Relaxed surfaces of GeSiS4 (I-4)

Miller indices refer to the conventional cell with roughly a = 5.7 Å, c = 8.9 Å. A slab's termination, or an adsorbate's site, needn't be the most stable one. Unless it was free, the lattice is the bulk crystal's, which may come from another functional.

A (100) slab (4 Ge, 16 S and 4 Si atoms), relaxed in r2SCAN+rVV10:
24
Lattice="5.5151 0 0 0 8.8821 0 0 0 24.8276" pbc="T T F"
S 4.265 7.804 6.84
S 1.369 5.578 7.026
Si 5.38 6.795 8.094
Ge 2.515 4.851 8.695
S 4.415 5.349 9.511
S 1.259 7.674 9.536
S 4.102 1.131 9.749
S 1.495 3.21 9.707
Ge 0.032 8.823 10.978
Si 2.808 2.171 11.075
S 1.443 1.075 12.293
S 4.034 3.266 12.414
S 4.239 7.707 12.414
S 1.314 5.516 12.535
Ge 2.726 4.382 13.849
Si 5.465 6.612 13.752
S 4.17 5.572 15.079
S 1.262 7.651 15.121
S 3.858 0.908 15.317
S 1.499 3.233 15.291
Ge 0.243 0.41 16.133
Si 2.892 2.354 16.734
S 1.388 1.137 17.801
S 4.007 3.363 17.987

A (100) slab with CO added as an adsorbate (1 C, 8 Ge, 1 O, 32 S and 8 Si atoms), relaxed in r2SCAN+rVV10 with the first 24 atoms held:
50
Lattice="5.5151 8.8821 0 -5.5151 8.8821 0 0 0 24.8276" pbc="T T F"
S -1.25 7.804 5.59
S 4.265 7.804 5.59
S 1.369 5.578 5.776
S 1.369 14.46 5.776
Si -0.135 6.795 6.844
Si -0.135 15.677 6.844
Ge -3 4.851 7.445
Ge 2.515 4.851 7.445
S -1.1 5.349 8.261
S -4.256 7.674 8.286
S 1.259 7.674 8.286
S -1.1 14.232 8.261
S 1.495 3.21 8.457
S -1.413 10.013 8.499
S 4.102 10.013 8.499
S 1.495 12.092 8.457
Ge 0.032 8.823 9.728
Ge 0.032 17.705 9.728
Si -2.707 11.053 9.825
Si 2.808 11.053 9.825
S -4.072 9.957 11.043
S 1.443 9.957 11.043
S -1.481 3.266 11.164
S -1.481 12.148 11.164
S 4.274 7.663 11.129
S -1.286 7.728 11.182
S 1.279 5.474 11.271
S 1.302 14.358 11.269
Si -0.066 6.599 12.489
Si 0.058 15.575 12.523
Ge -2.756 13.318 12.574
Ge 2.726 13.28 12.58
S -1.331 5.562 13.826
S 1.278 7.624 13.84
S -1.348 14.529 13.777
S -4.297 7.716 13.911
S 3.868 9.65 13.93
S -1.578 9.94 14.065
S 1.575 12.176 14.122
S 1.608 3.362 14.212
Ge 0.326 9.29 14.838
Ge 0.231 0.662 15.123
Si 3.025 11.048 15.312
Si -2.333 11.462 15.422
S 1.447 9.992 16.516
S -1.006 12.752 16.467
S -1.191 2.935 16.611
S -2.957 10.685 17.3
C -1.669 11.83 17.886
O -1.328 11.967 19.012

A (100) slab with CO added as an adsorbate (1 C, 8 Ge, 1 O, 32 S and 8 Si atoms), relaxed in r2SCAN+rVV10 with the first 24 atoms held:
50
Lattice="5.5151 8.8821 0 -5.5151 8.8821 0 0 0 24.8276" pbc="T T F"
S -1.25 7.804 5.59
S 4.265 7.804 5.59
S 1.369 5.578 5.776
S 1.369 14.46 5.776
Si -0.135 6.795 6.844
Si -0.135 15.677 6.844
Ge -3 4.851 7.445
Ge 2.515 4.851 7.445
S -1.1 5.349 8.261
S -4.256 7.674 8.286
S 1.259 7.674 8.286
S -1.1 14.232 8.261
S 1.495 3.21 8.457
S -1.413 10.013 8.499
S 4.102 10.013 8.499
S 1.495 12.092 8.457
Ge 0.032 8.823 9.728
Ge 0.032 17.705 9.728
Si -2.707 11.053 9.825
Si 2.808 11.053 9.825
S -4.072 9.957 11.043
S 1.443 9.957 11.043
S -1.481 3.266 11.164
S -1.481 12.148 11.164
S 4.227 7.657 11.103
S -1.229 7.705 11.206
S 1.32 14.339 11.165
S 1.325 5.53 11.415
Si -0.009 15.445 12.383
Si -0.045 6.644 12.632
Ge 2.708 13.277 12.559
Ge -2.741 13.262 12.664
S -4.201 7.645 13.684
S -1.429 5.587 13.833
S 3.783 9.763 13.816
S -1.25 14.463 13.805
S -1.438 10.008 13.94
S 1.497 12.126 13.98
S 1.131 7.573 14.161
S 1.574 3.411 14.305
Ge 0.104 0.279 14.635
Si 2.968 11.248 15.326
Ge 0.031 9.121 15.372
Si -2.73 10.886 15.375
S -1.263 3.362 16.436
S -4.28 9.743 16.376
S 1.679 10.05 16.539
C -1.088 9.237 17.089
S -1.63 11.16 17.15
O -1.235 8.55 18.021

A (100) slab with CO added as an adsorbate (1 C, 8 Ge, 1 O, 32 S and 8 Si atoms), relaxed in r2SCAN+rVV10 with the first 24 atoms held:
50
Lattice="5.5151 8.8821 0 -5.5151 8.8821 0 0 0 24.8276" pbc="T T F"
S -1.25 7.804 5.59
S 4.265 7.804 5.59
S 1.369 5.578 5.776
S 1.369 14.46 5.776
Si -0.135 6.795 6.844
Si -0.135 15.677 6.844
Ge -3 4.851 7.445
Ge 2.515 4.851 7.445
S -1.1 5.349 8.261
S -4.256 7.674 8.286
S 1.259 7.674 8.286
S -1.1 14.232 8.261
S 1.495 3.21 8.457
S -1.413 10.013 8.499
S 4.102 10.013 8.499
S 1.495 12.092 8.457
Ge 0.032 8.823 9.728
Ge 0.032 17.705 9.728
Si -2.707 11.053 9.825
Si 2.808 11.053 9.825
S -4.072 9.957 11.043
S 1.443 9.957 11.043
S -1.481 3.266 11.164
S -1.481 12.148 11.164
S -1.268 7.699 11.167
S 4.242 7.698 11.159
S 1.329 5.52 11.287
S 1.324 14.392 11.273
Si -0.038 6.607 12.507
Si -0.039 15.485 12.489
Ge -2.781 13.266 12.604
Ge 2.717 13.253 12.601
S -1.334 5.555 13.821
S -4.238 7.662 13.837
S -1.327 14.452 13.829
S 1.256 7.631 13.885
S 3.845 9.773 14.038
S -1.586 9.901 14
S 1.48 12.116 14.027
S 1.512 3.259 14.069
Ge 0.23 0.396 14.857
Ge 0.131 9.119 15.058
Si 2.868 11.22 15.45
Si -2.602 11.203 15.468
C -0.921 7.773 16.473
S -4.118 9.978 16.526
S 1.43 9.993 16.571
S -1.509 3.344 16.697
S -1.525 12.125 16.828
O -1.44 7.112 17.213

A (100) slab (8 Ge, 32 S and 8 Si atoms), relaxed in r2SCAN+rVV10 with the first 24 atoms held:
48
Lattice="5.5151 8.8821 0 -5.5151 8.8821 0 0 0 24.8276" pbc="T T F"
S -1.25 7.804 5.59
S 4.265 7.804 5.59
S 1.369 5.578 5.776
S 1.369 14.46 5.776
Si -0.135 6.795 6.844
Si -0.135 15.677 6.844
Ge -3 4.851 7.445
Ge 2.515 4.851 7.445
S -1.1 5.349 8.261
S -4.256 7.674 8.286
S 1.259 7.674 8.286
S -1.1 14.232 8.261
S 1.495 3.21 8.457
S -1.413 10.013 8.499
S 4.102 10.013 8.499
S 1.495 12.092 8.457
Ge 0.032 8.823 9.728
Ge 0.032 17.705 9.728
Si -2.707 11.053 9.825
Si 2.808 11.053 9.825
S -4.072 9.957 11.043
S 1.443 9.957 11.043
S -1.481 3.266 11.164
S -1.481 12.148 11.164
S 4.279 7.657 11.13
S -1.288 7.724 11.177
S 1.282 5.491 11.253
S 1.3 14.355 11.283
Si -0.066 6.598 12.482
Si 0.054 15.573 12.54
Ge 2.76 4.453 12.557
Ge 2.723 13.273 12.591
S -1.324 5.56 13.824
S 1.284 7.62 13.835
S -1.35 14.524 13.79
S -4.306 7.716 13.928
S 3.889 9.656 13.929
S -1.598 9.85 14.04
S 1.578 3.343 14.147
S 1.577 12.182 14.155
Ge 0.328 9.284 14.829
Ge 0.248 0.703 15.137
Si 3.029 11.027 15.319
Si -2.352 11.428 15.3
S 1.453 9.968 16.511
S -1.171 2.879 16.63
S -1.177 12.574 16.566
S -2.602 11.097 17.337
